Relaxed structures: In0.8125Ga0.1875As/In0.375Al0.625As0.875Sb0.125 on InAs(001)

Each layer is strained to the substrate's lattice, and an alloy is one quasirandom cell.

Bulk In0.375Al0.625As0.875Sb0.125, strained in its (001) plane (10 Al, 14 As, 6 In and 2 Sb atoms), relaxed in r2SCAN+rVV10:
32
Lattice="8.6069 0 0 0 8.6069 0 0 0 11.3034" pbc="T T T"
Al 4.322 4.332 0.791
In 8.588 4.34 0.794
In 4.317 8.566 0.792
In 8.59 8.564 0.79
As 2.261 4.317 2.213
As 6.344 4.319 2.218
As 2.151 8.599 2.324
As 6.455 8.599 2.325
Al 6.429 2.183 3.532
Al 6.429 6.431 3.531
Al 2.186 2.185 3.577
Al 2.186 6.428 3.569
As 8.577 2.255 4.818
As 8.582 6.35 4.772
As 4.343 2.153 4.927
As 4.338 6.456 4.883
Al 4.409 4.332 6.222
Al 8.496 4.331 6.202
Al 4.411 8.579 6.227
In 8.518 8.581 6.231
Sb 2.144 4.393 7.623
As 6.455 4.403 7.635
Sb 2.255 8.523 7.746
As 6.349 8.51 7.748
In 6.417 2.185 9.133
Al 6.422 6.422 9.129
In 2.18 2.196 9.293
Al 2.174 6.414 9.305
As 8.568 6.449 10.486
As 4.336 6.338 10.594
As 8.564 2.15 10.658
As 4.341 2.256 10.767

A superlattice of the two layers (15 Al, 46 As, 5 Ga, 28 In and 2 Sb atoms), relaxed in r2SCAN:
96
Lattice="8.6069 0 0 0 8.6069 0 0 0 34.7092" pbc="T T T"
Ga 4.314 4.322 0.684
In 8.586 4.318 0.676
In 4.315 8.594 0.688
In 8.582 8.59 0.689
As 2.246 4.303 2.058
As 6.355 4.396 2.141
As 2.156 0.005 2.175
As 6.435 8.509 2.257
In 2.191 2.192 3.635
In 6.417 2.185 3.632
In 2.184 6.419 3.628
Ga 6.414 6.417 3.629
As 8.505 6.438 5.002
As 0 2.157 5.091
As 4.396 6.358 5.117
As 4.305 2.248 5.206
Ga 4.323 4.319 6.577
In 8.589 4.32 6.572
In 4.32 8.586 6.587
In 8.585 8.582 6.578
As 2.251 4.317 7.978
As 6.356 4.303 8.007
As 6.444 0.001 8.125
As 2.159 8.6 8.095
In 2.194 2.194 9.584
In 6.419 2.192 9.591
In 2.192 6.419 9.576
In 6.416 6.416 9.582
As 0 6.444 11.04
As 8.599 2.161 11.072
As 4.318 2.252 11.191
As 4.304 6.357 11.16
Ga 4.323 4.325 12.591
In 8.585 4.322 12.58
In 4.323 8.589 12.595
In 8.581 8.586 12.586
As 2.251 4.307 13.956
As 2.156 0.001 14.071
As 6.358 4.399 14.053
As 6.443 8.506 14.165
In 2.195 2.192 15.524
In 6.418 2.184 15.54
In 2.19 6.419 15.528
Ga 6.417 6.418 15.541
As 8.516 6.43 16.906
As 0.011 2.168 16.985
As 4.395 6.359 17.028
As 4.299 2.245 17.108
Al 4.32 4.315 18.468
In 8.602 4.318 18.489
In 4.314 8.588 18.496
In 8.601 8.586 18.452
As 2.271 4.316 19.912
As 6.346 4.298 19.904
As 6.469 0.009 20.009
As 2.145 8.602 20.021
Al 6.433 2.182 21.246
Al 6.433 6.43 21.209
Al 2.188 2.185 21.282
Al 2.187 6.428 21.267
As 8.583 2.257 22.532
As 8.581 6.35 22.471
As 4.345 2.152 22.639
As 4.346 6.457 22.579
Al 4.411 4.335 23.933
Al 8.498 4.335 23.913
Al 4.413 8.576 23.938
In 8.525 8.578 23.946
Sb 2.144 4.397 25.344
As 6.457 4.404 25.349
Sb 2.262 8.522 25.469
As 6.35 8.509 25.461
Al 6.423 6.423 26.847
In 6.418 2.186 26.855
In 2.18 2.198 27.024
Al 2.175 6.414 27.035
As 8.563 6.458 28.216
As 4.342 6.331 28.323
As 8.559 2.14 28.393
As 4.347 2.265 28.5
Al 4.328 4.336 29.847
In 8.578 4.342 29.82
In 4.325 8.564 29.818
In 8.577 8.56 29.856
As 2.241 4.319 31.242
As 6.36 4.326 31.286
As 2.171 8.596 31.356
As 6.428 8.591 31.401
Al 2.182 2.187 32.605
Al 6.424 2.187 32.609
Al 2.182 6.425 32.606
Al 6.422 6.425 32.635
As 0.003 6.446 33.841
As 8.595 2.16 33.856
As 4.315 2.249 33.968
As 4.296 6.361 33.954
